Relaxed crystal structures

AgGa(SO4)2 (C2/m), relaxed in r2SCANh:
{"group": "C2/m", "cell": {"a": 7.94, "b": 5.115, "c": 7.275, "beta": 91.59}, "sites": [["Ag", "2a", 0, 0, 0], ["Ga", "2c", 0, 0, 0.5], ["S", "4i", 0.36, 0, 0.7121], ["O", "4i", 0.2376, 0, 0.5564], ["O", "4i", 0.2869, 0, 0.8905], ["O", "8j", 0.0305, 0.2648, 0.307]]}

Ag4HgGa3(SO4)8 (C2/m), relaxed in r2SCANh:
{"group": "C2/m", "cell": {"a": 14.478, "b": 10.406, "c": 10.86, "beta": 131.71}, "sites": [["Ag", "4g", 0, 0.2402, 0], ["Ag", "4i", 0.2511, 0, 0.4976], ["Hg", "2c", 0, 0, 0.5], ["Ga", "2d", 0, 0.5, 0.5], ["Ga", "4e", 0.25, 0.25, 0], ["S", "4i", 0.0839, 0, 0.8631], ["S", "4i", 0.4326, 0, 0.1472], ["S", "8j", 0.1922, 0.2614, 0.6575], ["O", "4i", 0.0466, 0, 0.2292], ["O", "4i", 0.1213, 0, 0.7675], ["O", "4i", 0.4175, 0, 0.2685], ["O", "4i", 0.4407, 0, 0.7814], ["O", "8j", 0.1194, 0.3732, 0.5448], ["O", "8j", 0.131, 0.383, 0.9586], ["O", "8j", 0.1405, 0.1169, 0.9724], ["O", "8j", 0.1486, 0.1464, 0.5549], ["O", "8j", 0.166, 0.2504, 0.7677], ["O", "8j", 0.178, 0.2161, 0.2545]]}

Ag4Ga3Sb(SO4)8 (C2/m), relaxed in r2SCANh:
{"group": "C2/m", "cell": {"a": 14.726, "b": 10.36, "c": 10.813, "beta": 131.42}, "sites": [["Ag", "4g", 0, 0.245, 0], ["Ag", "4i", 0.2529, 0, 0.5133], ["Ga", "2c", 0, 0, 0.5], ["Ga", "4e", 0.25, 0.25, 0], ["Sb", "2d", 0, 0.5, 0.5], ["S", "4i", 0.0725, 0, 0.8555], ["S", "4i", 0.4132, 0, 0.1222], ["S", "8j", 0.1867, 0.2395, 0.6506], ["O", "4i", 0.0513, 0, 0.2145], ["O", "4i", 0.0866, 0, 0.7327], ["O", "4i", 0.3873, 0, 0.2324], ["O", "4i", 0.4606, 0, 0.7948], ["O", "8j", 0.1139, 0.1286, 0.5375], ["O", "8j", 0.136, 0.117, 0.9617], ["O", "8j", 0.138, 0.3573, 0.5448], ["O", "8j", 0.1465, 0.3824, 0.9835], ["O", "8j", 0.1633, 0.2524, 0.7636], ["O", "8j", 0.1882, 0.278, 0.269]]}

YAg4Ga3(SO4)8 (C2/m), relaxed in r2SCANh:
{"group": "C2/m", "cell": {"a": 14.687, "b": 10.367, "c": 10.839, "beta": 131.54}, "sites": [["Ag", "4g", 0, 0.2554, 0], ["Ag", "4i", 0.2402, 0, 0.4749], ["Y", "2c", 0, 0, 0.5], ["Ga", "2d", 0, 0.5, 0.5], ["Ga", "4e", 0.25, 0.25, 0], ["S", "4i", 0.0831, 0, 0.8832], ["S", "4i", 0.4286, 0, 0.1465], ["S", "8j", 0.1862, 0.259, 0.6503], ["O", "4i", 0.0402, 0, 0.1842], ["O", "4i", 0.094, 0, 0.7585], ["O", "4i", 0.4135, 0, 0.268], ["O", "4i", 0.4468, 0, 0.7819], ["O", "8j", 0.1161, 0.3724, 0.5408], ["O", "8j", 0.1326, 0.1436, 0.5419], ["O", "8j", 0.1354, 0.3833, 0.9604], ["O", "8j", 0.1477, 0.1175, 0.9867], ["O", "8j", 0.1637, 0.2457, 0.7643], ["O", "8j", 0.1882, 0.2276, 0.2706]]}

Ag4ScGa3(SO4)8 (C2/m), relaxed in r2SCANh:
{"group": "C2/m", "cell": {"a": 14.595, "b": 10.323, "c": 10.763, "beta": 131.71}, "sites": [["Ag", "4g", 0, 0.2529, 0], ["Ag", "4i", 0.2452, 0, 0.4887], ["Sc", "2c", 0, 0, 0.5], ["Ga", "2d", 0, 0.5, 0.5], ["Ga", "4e", 0.25, 0.25, 0], ["S", "4i", 0.0772, 0, 0.8706], ["S", "4i", 0.428, 0, 0.1443], ["S", "8j", 0.1816, 0.255, 0.6467], ["O", "4i", 0.0476, 0, 0.199], ["O", "4i", 0.0888, 0, 0.7453], ["O", "4i", 0.4119, 0, 0.2656], ["O", "4i", 0.4462, 0, 0.7822], ["O", "8j", 0.1151, 0.3706, 0.5377], ["O", "8j", 0.1209, 0.1389, 0.5378], ["O", "8j", 0.1363, 0.3832, 0.9639], ["O", "8j", 0.1421, 0.1173, 0.9765], ["O", "8j", 0.1623, 0.2492, 0.7649], ["O", "8j", 0.1922, 0.2398, 0.2773]]}

Ag4Ga3Rh(SO4)8 (C2/m), relaxed in r2SCANh:
{"group": "C2/m", "cell": {"a": 14.553, "b": 10.243, "c": 10.576, "beta": 131.39}, "sites": [["Ag", "4g", 0, 0.2499, 0], ["Ag", "4i", 0.2493, 0, 0.4998], ["Ga", "2c", 0, 0, 0.5], ["Ga", "4e", 0.25, 0.25, 0], ["Rh", "2d", 0, 0.5, 0.5], ["S", "4i", 0.0747, 0, 0.8614], ["S", "4i", 0.4219, 0, 0.1352], ["S", "8j", 0.1763, 0.2487, 0.6393], ["O", "4i", 0.0505, 0, 0.2105], ["O", "4i", 0.091, 0, 0.7382], ["O", "4i", 0.3977, 0, 0.2502], ["O", "4i", 0.4517, 0, 0.7866], ["O", "8j", 0.1106, 0.1321, 0.5287], ["O", "8j", 0.1162, 0.3673, 0.5288], ["O", "8j", 0.1386, 0.1177, 0.9705], ["O", "8j", 0.1409, 0.3824, 0.9755], ["O", "8j", 0.1579, 0.2513, 0.7603], ["O", "8j", 0.1982, 0.2545, 0.287]]}

Ag4Ga3Ru(SO4)8 (C2/m), relaxed in r2SCANh:
{"group": "C2/m", "cell": {"a": 14.569, "b": 10.25, "c": 10.665, "beta": 131.68}, "sites": [["Ag", "4g", 0, 0.2505, 0], ["Ag", "4i", 0.252, 0, 0.5048], ["Ga", "2c", 0, 0, 0.5], ["Ga", "4e", 0.25, 0.25, 0], ["Ru", "2d", 0, 0.5, 0.5], ["S", "4i", 0.0731, 0, 0.8581], ["S", "4i", 0.4215, 0, 0.1327], ["S", "8j", 0.1773, 0.2486, 0.6414], ["O", "4i", 0.0527, 0, 0.2157], ["O", "4i", 0.0901, 0, 0.7365], ["O", "4i", 0.3998, 0, 0.2485], ["O", "4i", 0.452, 0, 0.7907], ["O", "8j", 0.1127, 0.1313, 0.5327], ["O", "8j", 0.1146, 0.3655, 0.528], ["O", "8j", 0.1371, 0.1177, 0.9669], ["O", "8j", 0.1419, 0.3823, 0.9775], ["O", "8j", 0.1586, 0.2525, 0.761], ["O", "8j", 0.1968, 0.2527, 0.2844]]}

Ag4Ga3Cr(SO4)8 (C2/m), relaxed in r2SCANh:
{"group": "C2/m", "cell": {"a": 14.542, "b": 10.242, "c": 10.632, "beta": 131.62}, "sites": [["Ag", "4g", 0, 0.2499, 0], ["Ag", "4i", 0.2504, 0, 0.5007], ["Ga", "2c", 0, 0, 0.5], ["Ga", "4e", 0.25, 0.25, 0], ["Cr", "2d", 0, 0.5, 0.5], ["S", "4i", 0.0737, 0, 0.8596], ["S", "4i", 0.4254, 0, 0.1385], ["S", "8j", 0.1764, 0.2495, 0.6406], ["O", "4i", 0.0521, 0, 0.2134], ["O", "4i", 0.0903, 0, 0.7373], ["O", "4i", 0.4082, 0, 0.2601], ["O", "4i", 0.4487, 0, 0.788], ["O", "8j", 0.1121, 0.132, 0.5313], ["O", "8j", 0.1123, 0.3669, 0.5309], ["O", "8j", 0.138, 0.1175, 0.969], ["O", "8j", 0.1388, 0.3825, 0.9709], ["O", "8j", 0.1595, 0.25, 0.7626], ["O", "8j", 0.1978, 0.2506, 0.2864]]}

Ag4Ga3Al(SO4)8 (C2/m), relaxed in r2SCANh:
{"group": "C2/m", "cell": {"a": 14.542, "b": 10.189, "c": 10.617, "beta": 131.72}, "sites": [["Ag", "4g", 0, 0.2509, 0], ["Ag", "4i", 0.2493, 0, 0.4981], ["Ga", "2c", 0, 0, 0.5], ["Ga", "4e", 0.25, 0.25, 0], ["Al", "2d", 0, 0.5, 0.5], ["S", "4i", 0.0739, 0, 0.86], ["S", "4i", 0.4291, 0, 0.1451], ["S", "8j", 0.1746, 0.2521, 0.6391], ["O", "4i", 0.0521, 0, 0.2136], ["O", "4i", 0.0908, 0, 0.738], ["O", "4i", 0.4156, 0, 0.2707], ["O", "4i", 0.4455, 0, 0.7839], ["O", "8j", 0.108, 0.3704, 0.5319], ["O", "8j", 0.111, 0.134, 0.5292], ["O", "8j", 0.1359, 0.3822, 0.9647], ["O", "8j", 0.1383, 0.1178, 0.97], ["O", "8j", 0.1599, 0.2487, 0.7634], ["O", "8j", 0.2, 0.2453, 0.2896]]}

Ag4BeGa3(SO4)8 (P1), relaxed in r2SCANh:
{"group": "P1", "cell": {"a": 9.006, "b": 9.317, "c": 8.796, "alpha": 73.05, "beta": 70.69, "gamma": 109.78}, "sites": [["Ag", "1a", 0, 0, 0], ["Ag", "1a", 0.4809, -0.0191, 0.5079], ["Ag", "1a", -0.0168, 0.4783, 0.0243], ["Ag", "1a", 0.523, 0.4843, 0.4819], ["Be", "1a", 0.3288, -0.0042, 0.1892], ["Ga", "1a", 0.7638, -0.0148, 0.7431], ["Ga", "1a", 0.2573, 0.4926, 0.2389], ["Ga", "1a", 0.7643, 0.4987, 0.7456], ["S", "1a", 0.5261, 0.3288, 0.1765], ["S", "1a", 0.4725, 0.6284, 0.8162], ["S", "1a", 0.0502, 0.3493, 0.6682], ["S", "1a", 0.9998, 0.6762, 0.3106], ["S", "1a", 0.5497, 0.8517, 0.1708], ["S", "1a", 0.4909, 0.1321, 0.8041], ["S", "1a", 0.048, 0.848, 0.7056], ["S", "1a", 0.9575, 0.1316, 0.3147], ["O", "1a", 0.3916, 0.1923, 0.1683], ["O", "1a", 0.6065, 0.7494, 0.8415], ["O", "1a", 0.5669, 0.2715, 0.3206], ["O", "1a", 0.4435, 0.7047, 0.6693], ["O", "1a", 0.5369, 0.5058, 0.7876], ["O", "1a", 0.4632, 0.4541, 0.1958], ["O", "1a", 0.6984, 0.4253, 1.0015], ["O", "1a", 0.3005, 0.5337, -0.0104], ["O", "1a", 0.9182, 0.2237, 0.6467], ["O", "1a", 0.1341, 0.8083, 0.3226], ["O", "1a", 0.0857, 0.2715, 0.8127], ["O", "1a", 0.9555, 0.744, 0.1698], ["O", "1a", 0.0584, 0.5518, 0.2771], ["O", "1a", 0.9855, 0.4679, 0.7047], ["O", "1a", 0.2194, 0.4478, 0.4925], ["O", "1a", 0.83, 0.5757, 0.4865], ["O", "1a", 0.4092, 0.7267, 0.1574], ["O", "1a", 0.6357, 0.2649, 0.8052], ["O", "1a", 0.6185, 0.7787, 0.2799], ["O", "1a", 0.4118, 0.1965, 0.7023], ["O", "1a", 0.5711, 0.0368, 0.7265], ["O", "1a", 0.4712, 0.9497, 0.2425], ["O", "1a", 0.6974, 0.9761, 0.9842], ["O", "1a", 0.3515, 0.0113, -0.0067], ["O", "1a", 0.91, 0.7283, 0.6828], ["O", "1a", 0.104, 0.2606, 0.3189], ["O", "1a", 0.0993, 0.7627, 0.8282], ["O", "1a", 0.8579, 0.1997, 0.2459], ["O", "1a", 0.038, 0.0584, 0.2046], ["O", "1a", 0.9501, 0.9329, 0.7948], ["O", "1a", 0.1975, 0.9787, 0.533], ["O", "1a", 0.8381, -0.0059, 0.5042]]}

Ag4Ga3Sb(SO4)8 (Cm), no spin, relaxed in r2SCANh:
{"group": "Cm", "cell": {"a": 14.726, "b": 10.354, "c": 10.785, "beta": 131.24}, "sites": [["Ag", "4b", 0, 0.2451, 0], ["Ag", "2a", 0.2574, 0, 0.5199], ["Ag", "2a", 0.7496, 0, 0.4888], ["Ga", "2a", 0.0009, 0, 0.4968], ["Ga", "4b", 0.2471, 0.2505, -0.0077], ["Sb", "2a", 0.4936, 0, 0.4843], ["S", "2a", 0.0705, 0, 0.8513], ["S", "2a", 0.9261, 0, 0.1397], ["S", "2a", 0.4049, 0, 0.1184], ["S", "2a", 0.5793, 0, 0.8727], ["S", "4b", 0.1879, 0.2387, 0.6473], ["S", "4b", 0.8144, 0.2401, 0.3461], ["O", "2a", 0.0495, 0, 0.2093], ["O", "2a", 0.9471, 0, 0.7819], ["O", "2a", 0.0851, 0, 0.7286], ["O", "2a", 0.9122, 0, 0.2633], ["O", "2a", 0.3649, 0, 0.2126], ["O", "2a", 0.5878, 0, 0.7442], ["O", "2a", 0.458, 0, 0.8096], ["O", "2a", 0.5334, 0, 0.2182], ["O", "4b", 0.1147, 0.1273, 0.5346], ["O", "4b", 0.8876, 0.1305, 0.4608], ["O", "4b", 0.1332, 0.1177, 0.9565], ["O", "4b", 0.8623, 0.1168, 0.033], ["O", "4b", 0.1422, 0.3548, 0.5418], ["O", "4b", 0.8643, 0.3603, 0.4504], ["O", "4b", 0.1444, 0.3828, 0.9764], ["O", "4b", 0.8512, 0.3824, 0.0117], ["O", "4b", 0.1622, 0.254, 0.7583], ["O", "4b", 0.8355, 0.2505, 0.2305], ["O", "4b", 0.1902, 0.2757, 0.2698], ["O", "4b", 0.8132, 0.2824, 0.7311]]}

Y3Ag4Sb(SO4)8 (Cm), no spin, relaxed in r2SCANh:
{"group": "Cm", "cell": {"a": 15.873, "b": 10.417, "c": 11.989, "beta": 135.22}, "sites": [["Ag", "4b", 0, 0.2152, 0], ["Ag", "2a", 0.2197, 0, 0.4066], ["Ag", "2a", 0.724, 0, 0.4015], ["Y", "2a", 0.0371, 0, 0.5059], ["Y", "4b", 0.2215, 0.2182, -0.0636], ["Sb", "2a", 0.4783, 0, 0.4283], ["S", "2a", 0.0234, 0, 0.7942], ["S", "2a", 0.9136, 0, 0.1044], ["S", "2a", 0.4008, 0, 0.0651], ["S", "2a", 0.5388, 0, 0.7589], ["S", "4b", 0.189, 0.2501, 0.6113], ["S", "4b", 0.8059, 0.2392, 0.3081], ["O", "2a", 0.026, 0, 0.1457], ["O", "2a", 0.8961, 0, 0.6667], ["O", "2a", 0.0844, 0, 0.7395], ["O", "2a", 0.9351, 0, 0.2448], ["O", "2a", 0.3042, 0, 0.062], ["O", "2a", 0.5633, 0, 0.6559], ["O", "2a", 0.4139, 0, 0.6666], ["O", "2a", 0.5183, 0, 0.2251], ["O", "4b", 0.1495, 0.1395, 0.5051], ["O", "4b", 0.8923, 0.1374, 0.4167], ["O", "4b", 0.0704, 0.1163, 0.895], ["O", "4b", 0.8449, 0.1159, 0.0083], ["O", "4b", 0.1186, 0.3643, 0.5099], ["O", "4b", 0.8511, 0.3614, 0.3999], ["O", "4b", 0.0989, 0.3845, 0.8577], ["O", "4b", 0.8779, 0.3822, -0.0216], ["O", "4b", 0.1494, 0.214, 0.6895], ["O", "4b", 0.8009, 0.2553, 0.1814], ["O", "4b", 0.1896, 0.2923, 0.2459], ["O", "4b", 0.8145, 0.2259, 0.7211]]}
